Relaxed structures: InAs0.4375Sb0.5625/AlSb on In0.25Al0.75Sb(001)

Each layer is strained to the substrate's lattice, and an alloy is one quasirandom cell.

Bulk InAs0.4375Sb0.5625, strained in its (001) plane (7 As, 16 In and 9 Sb atoms), relaxed in r2SCAN+rVV10:
32
Lattice="8.8459 0 0 0 8.8459 0 0 0 12.825" pbc="T T T"
In 0.023 4.423 0.611
In 0.093 0.009 0.698
In 4.412 4.309 0.715
In 4.32 0.104 0.801
As 2.172 0.048 2.34
Sb 6.662 0.038 2.356
Sb 2.181 4.394 2.356
Sb 6.674 4.382 2.353
In 2.208 6.74 3.864
In 2.116 2.124 3.982
In 6.63 6.634 4.006
In 6.748 2.208 4.123
As 0.064 2.194 5.64
Sb 4.38 2.197 5.64
Sb 0.052 6.646 5.632
Sb 4.364 6.65 5.637
In 0.094 0.098 7.238
In 0.107 4.319 7.217
In 4.307 4.422 7.329
In 4.318 0.001 7.353
As 2.167 0.03 8.879
Sb 6.666 0.032 8.862
As 2.168 4.39 8.877
Sb 6.665 4.388 8.865
In 2.118 6.633 10.32
In 2.198 2.21 10.419
In 6.751 6.647 10.504
In 6.631 2.195 10.604
As 0.045 2.195 11.994
As 4.366 2.184 11.988
As 0.067 6.657 11.999
Sb 4.382 6.65 11.998

A superlattice of the two layers (24 Al, 9 As, 24 In and 39 Sb atoms), relaxed in r2SCAN:
96
Lattice="8.8459 0 0 0 8.8459 0 0 0 37.4563" pbc="T T T"
In 4.441 4.394 0.712
In 8.83 4.428 0.67
In 0.073 0.002 0.774
In 4.342 0.029 0.81
Sb 2.195 4.408 2.344
As 2.191 0.033 2.354
Sb 6.647 0.022 2.415
Sb 6.655 4.397 2.41
In 2.205 6.734 3.888
In 2.142 2.132 3.978
In 6.63 6.632 4.072
In 6.736 2.208 4.155
As 0.078 2.195 5.636
Sb 4.376 2.198 5.67
Sb 0.061 6.643 5.666
Sb 4.351 6.647 5.671
In 0.098 0.107 7.249
In 0.109 4.309 7.232
In 4.313 0.001 7.376
In 4.301 4.42 7.355
As 2.165 0.031 8.892
Sb 6.668 0.034 8.874
As 2.164 4.387 8.893
Sb 6.666 4.387 8.879
In 2.123 6.633 10.326
In 2.195 2.208 10.425
In 6.753 6.647 10.515
In 6.631 2.195 10.614
As 0.05 2.195 11.995
As 4.358 2.183 11.989
Sb 4.379 6.648 12.01
As 0.075 6.657 11.999
In 0.039 4.423 13.43
In 0.103 0.009 13.516
In 4.394 4.301 13.544
In 4.303 0.109 13.628
Sb 6.664 0.042 15.144
Sb 6.678 4.376 15.141
As 2.163 0.053 15.184
Sb 2.174 4.391 15.204
In 2.201 6.745 16.707
In 2.096 2.124 16.841
In 6.636 6.633 16.766
In 6.764 2.207 16.901
Sb 4.414 2.194 18.44
Sb 4.403 6.654 18.438
As 0.022 2.191 18.509
Sb 0.013 6.649 18.45
Al 0.021 4.321 19.835
Al 4.428 0.004 19.944
Al 8.845 0.096 19.869
Al 4.402 4.42 19.905
Sb 2.193 0.015 21.41
Sb 6.656 0.016 21.413
Sb 2.193 4.405 21.405
Sb 6.653 4.407 21.365
Al 2.211 2.211 22.933
Al 6.636 2.222 22.919
Al 2.191 6.633 22.898
Al 6.658 6.624 22.885
Sb 4.427 2.214 24.43
Sb 8.843 2.215 24.434
Sb 4.427 6.631 24.387
Sb 8.844 6.631 24.429
Al 0 4.424 25.94
Al 4.424 4.432 25.925
Al 4.426 8.836 25.921
Al 8.844 8.845 25.936
Sb 2.216 4.426 27.44
Sb 6.632 4.426 27.441
Sb 2.215 8.843 27.441
Sb 6.632 8.843 27.442
Al 6.634 2.213 28.95
Al 2.213 2.214 28.951
Al 2.213 6.632 28.954
Al 6.634 6.633 28.953
Sb 4.425 2.217 30.461
Sb 8.845 2.216 30.465
Sb 4.425 6.63 30.461
Sb 8.845 6.63 30.461
Al 4.421 0.001 31.96
Al 4.431 4.424 31.98
Al 8.838 4.427 31.986
Al 0.003 8.842 31.966
Sb 2.215 4.428 33.482
Sb 6.63 4.429 33.515
Sb 2.216 8.842 33.473
Sb 6.631 8.842 33.465
Al 2.211 2.21 34.979
Al 6.634 2.187 34.997
Al 2.227 6.638 34.998
Al 6.621 6.662 35.015
Sb 0.007 2.186 36.474
Sb 4.415 2.184 36.476
Sb 0.009 6.666 36.474
Sb 4.416 6.661 36.529
